Relaxed structures from a DFT study of H2O adsorbed on amorphous Al2O3 with 7.2 OH per nm²

They can include metastable forms and reference structures, such as a clean host or a free molecule. Learned potentials proposed many of the starting structures, and made any amorphous part.

A slab (Al36H16O62), relaxed in r2SCAN+rVV10 with the first 52 atoms held:
114
Lattice="10.3634 0 0 -0.0736 10.699 0 0 0 29" pbc="T T F"
H 0.559 4.656 5
H 9.607 0.713 5.199
H 5.632 10.403 5.731
O 0.467 5.129 5.829
O 9.748 10.666 5.761
H 9.216 6.821 6.071
O 5.081 10.394 6.52
H 5.85 3.325 6.611
H 1.074 0.032 6.696
O 8.667 6.339 6.703
O 9.895 2.857 6.856
O 7.309 9.059 6.923
O 7.394 1.112 7.008
O 5.21 2.731 7.013
O 2.407 3.369 7.13
Al 9.449 4.684 7.081
Al 1.776 5.05 7.104
O 2.843 6.349 7.106
Al 8.641 10.293 7.097
O 1.708 0.529 7.281
Al 1.059 2.227 7.485
Al 5.694 1.061 7.626
O 7.882 4.029 7.639
O 9.609 8.793 7.656
Al 8.473 2.212 7.85
Al 5.698 9.097 7.78
Al 8.071 7.673 7.858
O 3.776 9.044 8.201
Al 3.864 3.176 8.336
O 0.419 4.942 8.326
O 9.387 0.712 8.424
Al 3.141 7.388 8.432
O 4.031 1.361 8.509
O 6.329 7.542 8.528
Al 2.936 10.63 8.5
O 5.972 10.427 8.972
Al 6.879 4.149 9.114
O 0.801 2.328 9.245
O 5.134 4.168 9.174
Al 10.305 8.272 9.16
O 1.593 7.613 9.329
O 9.011 7.104 9.36
O 7.605 2.534 9.503
O 2.728 4.054 9.619
Al 0.226 0.58 9.739
O 4.096 6.629 9.674
Al 0.954 4.024 9.782
O 1.936 10.629 9.955
O 7.274 5.504 10.122
Al 5.875 6.843 10.183
O 9.971 9.604 10.252
Al 4.009 4.947 10.604
Al 5.881 10.117 10.639
Al 8.897 5.942 10.71
O 10.061 4.55 10.96
Al 8.007 1.819 11.092
Al 1.981 7.262 11.084
O 9.737 1.332 11.2
O 6.369 8.45 11.195
O 4.379 10.533 11.491
O 6.87 0.558 11.578
O 2.478 5.647 11.574
O 5.231 5.973 11.625
O 0.253 7.4 11.645
Al 2.547 10.391 11.683
O 4.506 3.571 11.774
Al 10.096 9.105 11.891
O 2.725 8.53 12.064
O 7.623 3.119 12.193
O 2.301 1.422 12.323
O 8.61 5.914 12.524
O 0.871 10.22 12.524
Al 0.387 1.197 12.697
Al 3.485 2.583 12.829
Al 6.003 3.336 12.789
Al 9.684 4.376 12.818
Al 7.059 8.507 12.879
O 8.811 8.602 12.947
Al 5.35 0.239 13.024
O 0.295 2.911 13.329
Al 2.269 5.353 13.316
Al 5.122 6.148 13.33
O 5.061 1.91 13.497
Al 9.951 7.052 13.489
O 0.555 5.532 13.553
H 1.244 3.241 13.654
O 2.609 3.73 13.799
O 6.483 7.146 13.809
O 6.61 9.995 13.786
O 9.367 0.906 13.884
O 6.041 4.717 13.925
O 3.478 6.577 13.892
Al 2.824 8.342 13.943
O 3.896 9.977 13.898
Al 7.64 5.623 14.105
O 0.953 8.091 14.181
O 8.674 4.129 14.369
Al 8.031 10.643 14.665
Al 9.19 2.485 14.822
H 0.684 8.802 14.798
H 3.955 10.05 14.865
O 8.834 6.74 14.953
O 7.632 1.567 15.38
H 8.542 7.592 15.351
O 3.032 8.655 15.709
O 8.453 9.397 15.785
H 7.079 1.76 16.137
O 10.296 2.277 16.147
O 0.765 10.197 16.084
H 0.752 0.467 16.161
H 9.301 9.537 16.231
H 1.692 9.924 16.218
H 2.883 7.925 16.31
H 0.388 3.022 16.538

A slab (Al36H16O62), relaxed in r2SCAN+rVV10 with the first 52 atoms held:
114
Lattice="10.3634 0 0 -0.0736 10.699 0 0 0 29" pbc="T T F"
H 0.559 4.656 5
H 9.607 0.713 5.199
H 5.632 10.403 5.731
O 0.467 5.129 5.829
O 9.748 10.666 5.761
H 9.216 6.821 6.071
O 5.081 10.394 6.52
H 5.85 3.325 6.611
H 1.074 0.032 6.696
O 8.667 6.339 6.703
O 9.895 2.857 6.856
O 7.309 9.059 6.923
O 7.394 1.112 7.008
O 5.21 2.731 7.013
O 2.407 3.369 7.13
Al 9.449 4.684 7.081
Al 1.776 5.05 7.104
O 2.843 6.349 7.106
Al 8.641 10.293 7.097
O 1.708 0.529 7.281
Al 1.059 2.227 7.485
Al 5.694 1.061 7.626
O 7.882 4.029 7.639
O 9.609 8.793 7.656
Al 8.473 2.212 7.85
Al 5.698 9.097 7.78
Al 8.071 7.673 7.858
O 3.776 9.044 8.201
Al 3.864 3.176 8.336
O 0.419 4.942 8.326
O 9.387 0.712 8.424
Al 3.141 7.388 8.432
O 4.031 1.361 8.509
O 6.329 7.542 8.528
Al 2.936 10.63 8.5
O 5.972 10.427 8.972
Al 6.879 4.149 9.114
O 0.801 2.328 9.245
O 5.134 4.168 9.174
Al 10.305 8.272 9.16
O 1.593 7.613 9.329
O 9.011 7.104 9.36
O 7.605 2.534 9.503
O 2.728 4.054 9.619
Al 0.226 0.58 9.739
O 4.096 6.629 9.674
Al 0.954 4.024 9.782
O 1.936 10.629 9.955
O 7.274 5.504 10.122
Al 5.875 6.843 10.183
O 9.971 9.604 10.252
Al 4.009 4.947 10.604
Al 5.907 10.123 10.633
Al 8.893 5.941 10.694
O 10.042 4.549 10.944
Al 8.067 1.81 11.099
Al 1.976 7.267 11.076
O 6.383 8.448 11.185
O 9.786 1.299 11.262
O 4.4 10.531 11.465
O 6.888 0.572 11.578
O 2.476 5.658 11.576
O 5.228 5.98 11.629
O 0.245 7.417 11.647
Al 2.567 10.41 11.658
O 4.519 3.567 11.762
Al 10.095 9.138 11.9
O 2.737 8.531 12.038
O 2.339 1.444 12.232
O 7.666 3.132 12.194
O 8.583 5.925 12.506
O 0.919 10.189 12.552
Al 3.483 2.595 12.834
Al 6.015 3.349 12.755
Al 9.626 4.342 12.786
Al 0.502 1.169 12.867
Al 7.053 8.502 12.866
Al 5.357 0.252 12.993
O 8.805 8.621 12.961
O 0.264 2.923 13.343
Al 2.242 5.369 13.316
Al 5.094 6.156 13.331
Al 9.925 7.02 13.432
O 5.088 1.921 13.496
O 0.514 5.496 13.517
H 1.178 3.273 13.673
O 2.631 3.764 13.794
O 6.465 7.153 13.813
O 6.594 9.984 13.773
O 9.317 0.924 13.909
O 6.023 4.721 13.911
O 3.459 6.613 13.905
Al 2.799 8.375 13.895
O 3.911 9.979 13.855
Al 7.61 5.642 14.091
O 0.94 8.008 14.148
O 8.616 4.15 14.366
Al 7.992 10.649 14.646
O 1.535 1.042 14.778
Al 9.067 2.503 14.805
H 3.9 10.104 14.819
O 8.832 6.739 14.936
H 0.727 8.45 14.977
H 1.744 0.159 15.111
H 8.556 7.59 15.334
O 7.542 1.553 15.387
H 0.999 1.506 15.479
O 2.804 8.863 15.64
H 6.685 1.871 15.671
O 8.498 9.425 15.776
O 10.152 2.413 16.178
H 2.63 8.211 16.319
H 0.103 3.233 16.561
H 8.721 9.675 16.673

A slab (Al36H16O62), relaxed in r2SCAN+rVV10 with the first 52 atoms held:
114
Lattice="10.3634 0 0 -0.0736 10.699 0 0 0 29" pbc="T T F"
H 0.559 4.656 5
H 9.607 0.713 5.199
H 5.632 10.403 5.731
O 0.467 5.129 5.829
O 9.748 10.666 5.761
H 9.216 6.821 6.071
O 5.081 10.394 6.52
H 5.85 3.325 6.611
H 1.074 0.032 6.696
O 8.667 6.339 6.703
O 9.895 2.857 6.856
O 7.309 9.059 6.923
O 7.394 1.112 7.008
O 5.21 2.731 7.013
O 2.407 3.369 7.13
Al 9.449 4.684 7.081
Al 1.776 5.05 7.104
O 2.843 6.349 7.106
Al 8.641 10.293 7.097
O 1.708 0.529 7.281
Al 1.059 2.227 7.485
Al 5.694 1.061 7.626
O 7.882 4.029 7.639
O 9.609 8.793 7.656
Al 8.473 2.212 7.85
Al 5.698 9.097 7.78
Al 8.071 7.673 7.858
O 3.776 9.044 8.201
Al 3.864 3.176 8.336
O 0.419 4.942 8.326
O 9.387 0.712 8.424
Al 3.141 7.388 8.432
O 4.031 1.361 8.509
O 6.329 7.542 8.528
Al 2.936 10.63 8.5
O 5.972 10.427 8.972
Al 6.879 4.149 9.114
O 0.801 2.328 9.245
O 5.134 4.168 9.174
Al 10.305 8.272 9.16
O 1.593 7.613 9.329
O 9.011 7.104 9.36
O 7.605 2.534 9.503
O 2.728 4.054 9.619
Al 0.226 0.58 9.739
O 4.096 6.629 9.674
Al 0.954 4.024 9.782
O 1.936 10.629 9.955
O 7.274 5.504 10.122
Al 5.875 6.843 10.183
O 9.971 9.604 10.252
Al 4.009 4.947 10.604
Al 5.881 10.117 10.639
Al 8.897 5.942 10.71
O 10.06 4.549 10.96
Al 8.008 1.819 11.092
Al 1.98 7.26 11.083
O 9.737 1.331 11.201
O 6.368 8.449 11.194
O 4.379 10.531 11.491
O 6.87 0.558 11.577
O 2.478 5.646 11.574
O 5.23 5.973 11.625
O 0.251 7.399 11.644
Al 2.547 10.39 11.684
O 4.507 3.57 11.774
Al 10.096 9.104 11.891
O 2.724 8.529 12.064
O 7.625 3.119 12.194
O 2.3 1.421 12.323
O 8.61 5.913 12.525
O 0.87 10.219 12.524
Al 0.387 1.196 12.697
Al 3.485 2.583 12.828
Al 6.003 3.334 12.789
Al 9.681 4.373 12.818
Al 7.058 8.505 12.878
O 8.81 8.601 12.947
Al 5.348 0.238 13.025
O 0.294 2.91 13.33
Al 2.267 5.351 13.316
Al 5.121 6.146 13.331
O 5.06 1.909 13.497
Al 9.95 7.05 13.489
O 0.553 5.531 13.552
H 1.243 3.24 13.655
O 2.608 3.729 13.798
O 6.482 7.145 13.809
O 6.607 9.992 13.785
O 9.368 0.904 13.885
O 6.041 4.715 13.925
O 3.477 6.576 13.892
Al 2.823 8.341 13.942
O 3.892 9.977 13.898
Al 7.639 5.622 14.105
O 0.951 8.09 14.18
O 8.673 4.128 14.371
Al 8.028 10.641 14.662
Al 9.187 2.483 14.821
H 0.682 8.797 14.801
H 3.95 10.05 14.866
O 8.833 6.74 14.953
O 7.624 1.567 15.368
H 8.541 7.592 15.351
O 3.03 8.652 15.709
O 8.45 9.395 15.783
H 7.055 1.766 16.112
O 10.288 2.271 16.15
O 0.763 10.185 16.094
H 0.755 0.456 16.169
H 9.298 9.536 16.23
H 1.689 9.908 16.224
H 2.891 7.918 16.309
H 0.363 3.014 16.561

A slab (Al36H16O62), relaxed in r2SCAN+rVV10 with the first 52 atoms held:
114
Lattice="10.3634 0 0 -0.0736 10.699 0 0 0 29" pbc="T T F"
H 0.559 4.656 5
H 9.607 0.713 5.199
H 5.632 10.403 5.731
O 0.467 5.129 5.829
O 9.748 10.666 5.761
H 9.216 6.821 6.071
O 5.081 10.394 6.52
H 5.85 3.325 6.611
H 1.074 0.032 6.696
O 8.667 6.339 6.703
O 9.895 2.857 6.856
O 7.309 9.059 6.923
O 7.394 1.112 7.008
O 5.21 2.731 7.013
O 2.407 3.369 7.13
Al 9.449 4.684 7.081
Al 1.776 5.05 7.104
O 2.843 6.349 7.106
Al 8.641 10.293 7.097
O 1.708 0.529 7.281
Al 1.059 2.227 7.485
Al 5.694 1.061 7.626
O 7.882 4.029 7.639
O 9.609 8.793 7.656
Al 8.473 2.212 7.85
Al 5.698 9.097 7.78
Al 8.071 7.673 7.858
O 3.776 9.044 8.201
Al 3.864 3.176 8.336
O 0.419 4.942 8.326
O 9.387 0.712 8.424
Al 3.141 7.388 8.432
O 4.031 1.361 8.509
O 6.329 7.542 8.528
Al 2.936 10.63 8.5
O 5.972 10.427 8.972
Al 6.879 4.149 9.114
O 0.801 2.328 9.245
O 5.134 4.168 9.174
Al 10.305 8.272 9.16
O 1.593 7.613 9.329
O 9.011 7.104 9.36
O 7.605 2.534 9.503
O 2.728 4.054 9.619
Al 0.226 0.58 9.739
O 4.096 6.629 9.674
Al 0.954 4.024 9.782
O 1.936 10.629 9.955
O 7.274 5.504 10.122
Al 5.875 6.843 10.183
O 9.971 9.604 10.252
Al 4.009 4.947 10.604
Al 5.893 10.12 10.644
Al 8.885 5.939 10.72
O 10.049 4.545 10.957
Al 8.023 1.816 11.085
Al 1.992 7.265 11.079
O 9.751 1.33 11.21
O 6.373 8.445 11.199
O 4.393 10.535 11.503
O 6.894 0.555 11.577
O 2.479 5.648 11.568
O 5.237 5.969 11.615
O 0.269 7.424 11.661
Al 2.557 10.394 11.683
O 4.518 3.559 11.754
Al 10.095 9.126 11.897
O 2.744 8.531 12.054
O 7.658 3.12 12.189
O 2.31 1.428 12.321
O 8.605 5.932 12.541
O 0.886 10.223 12.53
Al 0.409 1.204 12.703
Al 3.501 2.586 12.825
Al 6.022 3.333 12.762
Al 9.632 4.361 12.816
Al 7.068 8.485 12.881
Al 5.353 0.229 13.046
O 8.816 8.634 12.964
Al 2.269 5.35 13.309
Al 5.148 6.132 13.317
O 0.293 2.906 13.369
Al 9.968 7.023 13.44
O 5.079 1.91 13.489
O 0.549 5.491 13.529
H 1.24 3.254 13.657
O 2.626 3.73 13.799
O 6.49 7.142 13.837
O 6.626 9.983 13.791
O 9.406 0.91 13.913
O 6.023 4.691 13.903
O 3.507 6.556 13.876
Al 2.861 8.322 13.919
O 3.895 9.976 13.91
O 1.011 8.028 14.154
Al 7.623 5.638 14.283
O 8.659 4.124 14.368
Al 8.063 10.631 14.64
Al 9.191 2.496 14.854
H 3.905 10.024 14.883
O 8.94 6.788 14.951
H 0.914 8.213 15.097
H 8.658 7.641 15.345
O 7.63 1.536 15.389
O 2.997 8.575 15.696
O 8.496 9.428 15.818
H 7.183 1.633 16.23
H 6.444 4.661 16.168
O 7.035 5.425 16.19
H 3.253 7.83 16.237
O 10.045 2.497 16.352
H 0.459 3.043 16.462
H 9.114 9.684 16.504
H 7.815 5.176 16.702
